Relaxed structures: F-43m BN(111)B on Pnma PbCl2(001)

12 cells of BN(111)B on 2 of PbCl2(001), with [11-2] along [1-10]; the film is strained by +2.3% and −1.2% in the plane and +0.1% along its normal. The learned potential PET-MAD placed the film on the substrate, for up to three pairs of terminations. DFT then relaxed up to 6 Å on each side of the interface, with the rest of the substrate held and the rest of the film rigid, and the same atoms of each slab alone.

The strained slab of F-43m BN(111)B alone (108 B and 108 N atoms), relaxed in r2SCAN+rVV10:
216
Lattice="4.524 7.5669 0 -4.524 7.5669 0 0 0 30.72" pbc="T T F"
B 0.88 1.665 6.67
B 0.882 6.704 6.671
B 0.885 11.753 6.671
N -0.54 1.664 7.176
N 1.592 2.865 7.171
N -2.929 5.386 7.176
N 1.591 5.502 7.174
N -0.539 6.705 7.173
N 1.591 7.905 7.175
N -2.932 8.034 7.176
N 1.593 10.55 7.172
N -0.537 11.75 7.173
N -0.642 4.185 7.293
N 3.882 6.707 7.295
N -0.641 9.229 7.289
B 2.378 4.183 7.517
B -2.15 6.711 7.515
B 2.373 9.227 7.512
B 0.06 0.321 7.797
B 0.062 3.006 7.796
B -2.035 4.183 7.787
B 0.06 5.364 7.798
B 2.488 6.703 7.785
B 0.059 8.048 7.795
B -2.033 9.235 7.784
B 0.062 10.408 7.793
B 0.061 13.093 7.796
N 2.396 4.184 9.235
N -2.125 6.71 9.235
N 2.397 9.233 9.229
N 0.134 0.404 9.333
N 0.135 2.927 9.331
N -2.134 4.183 9.33
N 0.133 5.456 9.333
N 2.393 6.709 9.328
N 0.132 7.967 9.33
N -2.137 9.236 9.327
N 0.136 10.491 9.327
N 0.134 13.008 9.331
B 0.887 1.666 9.837
B -1.375 2.917 9.821
B 0.894 4.192 9.82
B 3.147 5.439 9.82
B -1.378 5.453 9.82
B -3.628 6.706 9.82
B 0.893 6.712 9.837
B -1.38 7.969 9.819
B 3.145 7.979 9.82
B 0.897 9.229 9.821
B -1.374 10.499 9.82
B 0.89 11.749 9.837
N 0.9 1.664 11.387
N -1.362 2.925 11.387
N 0.9 4.186 11.387
N -1.362 5.447 11.387
N 3.162 5.448 11.387
N -3.624 6.709 11.387
N 0.9 6.709 11.387
N -1.362 7.97 11.387
N 3.162 7.97 11.387
N 0.9 9.231 11.387
N -1.362 10.492 11.387
N 0.9 11.753 11.387
B -0.608 1.664 11.909
B 1.654 2.925 11.909
B -0.608 4.186 11.909
B -2.87 5.447 11.909
B 1.654 5.447 11.909
B -0.608 6.709 11.909
B 3.916 6.709 11.909
B -2.87 7.97 11.909
B 1.654 7.97 11.909
B -0.608 9.231 11.909
B 1.654 10.492 11.909
B -0.608 11.753 11.909
N -0.608 1.664 13.473
N 1.654 2.925 13.473
N -0.608 4.186 13.473
N -2.87 5.447 13.473
N 1.654 5.447 13.473
N -0.608 6.709 13.473
N 3.916 6.709 13.473
N -2.87 7.97 13.473
N 1.654 7.97 13.473
N -0.608 9.231 13.473
N 1.654 10.492 13.473
N -0.608 11.753 13.473
B 0.146 0.403 13.994
B 0.146 2.925 13.994
B -2.116 4.186 13.994
B 2.408 4.186 13.994
B 0.146 5.448 13.994
B -2.116 6.709 13.994
B 2.408 6.709 13.994
B 0.146 7.97 13.994
B -2.116 9.231 13.994
B 2.408 9.231 13.994
B 0.146 10.492 13.994
B 0.146 13.014 13.994
N 0.146 0.403 15.558
N 0.146 2.925 15.558
N -2.116 4.186 15.558
N 2.408 4.186 15.558
N 0.146 5.448 15.558
N -2.116 6.709 15.558
N 2.408 6.709 15.558
N 0.146 7.97 15.558
N -2.116 9.231 15.558
N 2.408 9.231 15.558
N 0.146 10.492 15.558
N 0.146 13.014 15.558
B 0.9 1.664 16.08
B -1.362 2.925 16.08
B 0.9 4.186 16.08
B -1.362 5.447 16.08
B 3.162 5.448 16.08
B -3.624 6.709 16.08
B 0.9 6.709 16.08
B -1.362 7.97 16.08
B 3.162 7.97 16.08
B 0.9 9.231 16.08
B -1.362 10.492 16.08
B 0.9 11.753 16.08
N 0.9 1.664 17.644
N -1.362 2.925 17.644
N 0.9 4.186 17.644
N -1.362 5.447 17.644
N 3.162 5.448 17.644
N -3.624 6.709 17.644
N 0.9 6.709 17.644
N -1.362 7.97 17.644
N 3.162 7.97 17.644
N 0.9 9.231 17.644
N -1.362 10.492 17.644
N 0.9 11.753 17.644
B -0.608 1.664 18.165
B 1.654 2.925 18.165
B -0.608 4.186 18.165
B -2.87 5.447 18.165
B 1.654 5.447 18.165
B -0.608 6.709 18.165
B 3.916 6.709 18.165
B -2.87 7.97 18.165
B 1.654 7.97 18.165
B -0.608 9.231 18.165
B 1.654 10.492 18.165
B -0.608 11.753 18.165
N -0.608 1.664 19.73
N 1.654 2.925 19.73
N -0.608 4.186 19.73
N -2.87 5.447 19.73
N 1.654 5.447 19.73
N -0.608 6.709 19.73
N 3.916 6.709 19.73
N -2.87 7.97 19.73
N 1.654 7.97 19.73
N -0.608 9.231 19.73
N 1.654 10.492 19.73
N -0.608 11.753 19.73
B 0.146 0.403 20.251
B 0.146 2.925 20.251
B -2.116 4.186 20.251
B 2.408 4.186 20.251
B 0.146 5.448 20.251
B -2.116 6.709 20.251
B 2.408 6.709 20.251
B 0.146 7.97 20.251
B -2.116 9.231 20.251
B 2.408 9.231 20.251
B 0.146 10.492 20.251
B 0.146 13.014 20.251
N 0.156 0.403 21.826
N 0.157 2.922 21.825
N -2.104 4.186 21.797
N 2.416 4.185 21.822
N 0.156 5.447 21.826
N -2.108 6.707 21.822
N 2.42 6.708 21.797
N 0.157 7.967 21.825
N -2.104 9.23 21.797
N 2.416 9.23 21.822
N 0.156 10.492 21.826
N 0.157 13.012 21.825
B 0.915 4.185 22.267
B -3.609 6.707 22.267
B 0.915 9.23 22.267
B 0.903 1.663 22.359
B -1.342 2.915 22.357
B 3.182 5.438 22.357
B -1.344 5.456 22.358
B 0.903 6.708 22.359
B -1.342 7.96 22.357
B 3.18 7.978 22.358
B -1.344 10.5 22.358
B 0.903 11.753 22.359
N -1.369 2.963 23.923
N -1.37 5.408 23.925
N 3.155 5.486 23.923
N 0.998 6.706 23.919
N 3.154 7.93 23.925
N -1.369 8.008 23.923
N -3.526 9.228 23.919
N -1.37 10.452 23.925
N 0.998 11.75 23.919
N 0.927 4.184 23.967
N -3.597 6.706 23.967
N 0.927 9.229 23.967
B -0.643 4.187 24.111
B -2.799 5.395 24.104
B 1.726 5.494 24.105
B 3.881 6.709 24.111
B 1.725 7.918 24.104
B -2.798 8.017 24.105
B -0.643 9.232 24.111
B -2.798 10.44 24.104
B 1.726 10.539 24.105

The interface (108 B, 32 Cl, 108 N and 16 Pb atoms), relaxed in r2SCAN+rVV10:
264
Lattice="4.524 7.5669 0 -4.524 7.5669 0 0 0 50.4" pbc="T T F"
Cl -1.133 7.47 6.56
Cl 3.391 7.47 6.56
Cl 1.132 2.604 7.214
Cl 1.132 10.171 7.214
Pb -3.395 5.754 7.316
Pb 1.129 5.754 7.316
Pb -1.131 9.331 8.748
Pb 3.393 9.331 8.748
Cl -1.134 4.725 8.752
Cl -1.134 12.292 8.752
Cl -3.392 7.31 9.537
Cl 1.132 7.31 9.537
Cl 1.132 3.644 11.15
Cl 1.133 11.211 11.15
Pb -1.131 5.584 11.729
Pb -1.131 13.151 11.729
Cl -1.131 8.643 11.927
Cl 3.393 8.643 11.927
Cl -3.393 6.49 13.285
Cl 1.131 6.49 13.285
Pb 1.131 1.983 13.482
Pb 1.131 9.55 13.482
Cl -1.131 3.947 14.074
Cl -1.131 11.514 14.074
Cl -1.131 7.73 15.664
Cl 3.393 7.73 15.664
Pb -3.393 5.766 16.256
Pb 1.131 5.766 16.256
Cl 1.131 2.707 16.454
Cl 1.131 10.274 16.454
Cl -1.131 4.86 17.812
Cl -1.131 12.427 17.812
Pb -1.131 9.367 18.009
Pb 3.393 9.367 18.009
Cl -3.386 7.39 18.582
Cl 1.117 7.397 18.585
Cl 1.169 3.428 20.128
Cl 1.062 10.989 20.126
Pb -1.153 5.549 20.758
Pb -1.144 13.033 20.909
Cl 3.379 8.386 20.956
Cl -1.149 8.483 20.966
Cl -3.377 6.312 22.392
Cl 1.074 6.287 22.406
Pb -3.39 9.432 22.406
Pb 1.101 9.413 22.408
Cl -1.166 3.628 22.779
Cl -1.105 11.184 23.221
N 1.232 2.341 25.544
N -1.027 8.662 25.542
N -1.027 3.615 25.609
N 1.241 4.899 25.561
N 3.495 6.157 25.552
N -3.285 7.422 25.555
N 1.245 7.397 25.562
N 1.243 9.941 25.551
N 1.249 12.437 25.56
B 1.692 3.623 26.028
B -0.102 4.64 26.048
B -2.83 6.145 26.037
B 2.006 6.144 26.018
B -0.107 7.648 26.036
B -2.525 8.664 26.024
B -0.115 9.687 26.028
B 2 11.193 26.037
B -0.108 12.696 26.008
B -0.109 14.731 26.042
B -0.109 2.599 26.067
B 1.693 8.667 26.059
N -0.258 2.34 27.595
N 2.031 3.62 27.572
N -0.26 4.905 27.587
N -2.489 6.146 27.575
N 2.012 6.148 27.621
N -0.264 7.389 27.579
N 4.266 7.425 27.584
N -2.513 8.667 27.623
N 2.033 8.67 27.579
N -0.264 9.946 27.575
N 2.006 11.188 27.628
N -0.264 12.431 27.57
B 0.518 1.097 28.107
B 0.506 3.624 28.123
B -1.761 4.878 28.1
B 2.763 4.891 28.091
B 0.519 6.147 28.101
B -1.762 7.412 28.1
B 2.766 7.399 28.098
B 0.499 8.669 28.119
B -1.763 9.922 28.096
B 2.764 9.936 28.104
B 0.512 11.191 28.098
B 0.501 13.707 28.115
N 0.516 1.1 29.673
N 0.516 3.623 29.673
N -1.746 4.884 29.673
N 2.778 4.884 29.673
N 0.516 6.145 29.673
N -1.746 7.406 29.673
N 2.778 7.406 29.673
N 0.516 8.667 29.673
N -1.746 9.928 29.673
N 2.778 9.928 29.673
N 0.516 11.19 29.673
N 0.516 13.712 29.673
B 1.27 2.361 30.194
B -0.992 3.623 30.194
B 1.27 4.884 30.194
B -0.992 6.145 30.194
B 3.532 6.145 30.194
B -3.254 7.406 30.194
B 1.27 7.406 30.194
B -0.992 8.667 30.194
B 3.532 8.667 30.194
B 1.27 9.928 30.194
B -0.992 11.19 30.194
B 1.27 12.451 30.194
N 1.27 2.361 31.758
N -0.992 3.623 31.758
N 1.27 4.884 31.758
N -0.992 6.145 31.758
N 3.532 6.145 31.758
N -3.254 7.406 31.758
N 1.27 7.406 31.758
N -0.992 8.667 31.758
N 3.532 8.667 31.758
N 1.27 9.928 31.758
N -0.992 11.19 31.758
N 1.27 12.451 31.758
B -0.238 2.361 32.28
B 2.024 3.623 32.28
B -0.238 4.884 32.28
B -2.5 6.145 32.28
B 2.024 6.145 32.28
B -0.238 7.406 32.28
B 4.286 7.406 32.28
B -2.5 8.667 32.28
B 2.024 8.667 32.28
B -0.238 9.928 32.28
B 2.024 11.19 32.28
B -0.238 12.451 32.28
N -0.238 2.361 33.844
N 2.024 3.623 33.844
N -0.238 4.884 33.844
N -2.5 6.145 33.844
N 2.024 6.145 33.844
N -0.238 7.406 33.844
N 4.286 7.406 33.844
N -2.5 8.667 33.844
N 2.024 8.667 33.844
N -0.238 9.928 33.844
N 2.024 11.19 33.844
N -0.238 12.451 33.844
B 0.516 1.1 34.365
B 0.516 3.623 34.365
B -1.746 4.884 34.365
B 2.778 4.884 34.365
B 0.516 6.145 34.365
B -1.746 7.406 34.365
B 2.778 7.406 34.365
B 0.516 8.667 34.365
B -1.746 9.928 34.365
B 2.778 9.928 34.365
B 0.516 11.19 34.365
B 0.516 13.712 34.365
N 0.516 1.1 35.929
N 0.516 3.623 35.929
N -1.746 4.884 35.929
N 2.778 4.884 35.929
N 0.516 6.145 35.929
N -1.746 7.406 35.929
N 2.778 7.406 35.929
N 0.516 8.667 35.929
N -1.746 9.928 35.929
N 2.778 9.928 35.929
N 0.516 11.19 35.929
N 0.516 13.712 35.929
B 1.27 2.361 36.451
B -0.992 3.623 36.451
B 1.27 4.884 36.451
B -0.992 6.145 36.451
B 3.532 6.145 36.451
B -3.254 7.406 36.451
B 1.27 7.406 36.451
B -0.992 8.667 36.451
B 3.532 8.667 36.451
B 1.27 9.928 36.451
B -0.992 11.19 36.451
B 1.27 12.451 36.451
N 1.27 2.361 38.015
N -0.992 3.623 38.015
N 1.27 4.884 38.015
N -0.992 6.145 38.015
N 3.532 6.145 38.015
N -3.254 7.406 38.015
N 1.27 7.406 38.015
N -0.992 8.667 38.015
N 3.532 8.667 38.015
N 1.27 9.928 38.015
N -0.992 11.19 38.015
N 1.27 12.451 38.015
B -0.238 2.361 38.536
B 2.024 3.623 38.536
B -0.238 4.884 38.536
B -2.5 6.145 38.536
B 2.024 6.145 38.536
B -0.238 7.406 38.536
B 4.286 7.406 38.536
B -2.5 8.667 38.536
B 2.024 8.667 38.536
B -0.238 9.928 38.536
B 2.024 11.19 38.536
B -0.238 12.451 38.536
N -0.195 2.36 40.092
N 2.033 3.601 40.096
N -2.491 6.124 40.096
N 2.032 6.168 40.094
N -0.195 7.405 40.092
N 2.033 8.646 40.096
N -2.492 8.69 40.094
N 2.032 11.213 40.094
N -0.195 12.45 40.092
N -0.224 4.884 40.175
N 4.3 7.406 40.175
N -0.224 9.929 40.175
B 2.801 4.886 40.484
B -1.723 7.408 40.484
B 2.801 9.93 40.484
B 0.537 3.626 40.649
B -1.719 4.886 40.64
B 2.805 7.409 40.64
B 0.537 8.671 40.649
B -1.719 9.931 40.64
B 0.537 13.715 40.649
B 0.538 1.097 40.651
B 0.538 6.142 40.651
B 0.538 11.186 40.651
N 2.821 4.883 41.886
N -1.703 7.405 41.886
N 2.821 9.927 41.886
N 0.571 1.106 42.403
N 0.569 3.607 42.395
N -1.745 4.882 42.409
N 0.571 6.151 42.403
N 2.779 7.404 42.409
N 0.569 8.651 42.395
N -1.745 9.927 42.409
N 0.571 11.195 42.403
N 0.569 13.696 42.395
B 1.307 2.363 42.538
B 1.307 7.407 42.538
B 1.307 12.452 42.538
B -1.088 3.43 42.809
B 1.552 4.876 42.782
B 3.436 5.952 42.809
B -1.088 6.337 42.809
B -2.972 7.398 42.782
B -1.088 8.475 42.809
B 3.436 8.859 42.809
B 1.552 9.921 42.782
B -1.088 11.381 42.809
N 2.82 4.885 43.886
N -1.704 7.407 43.886
N 2.82 9.929 43.886
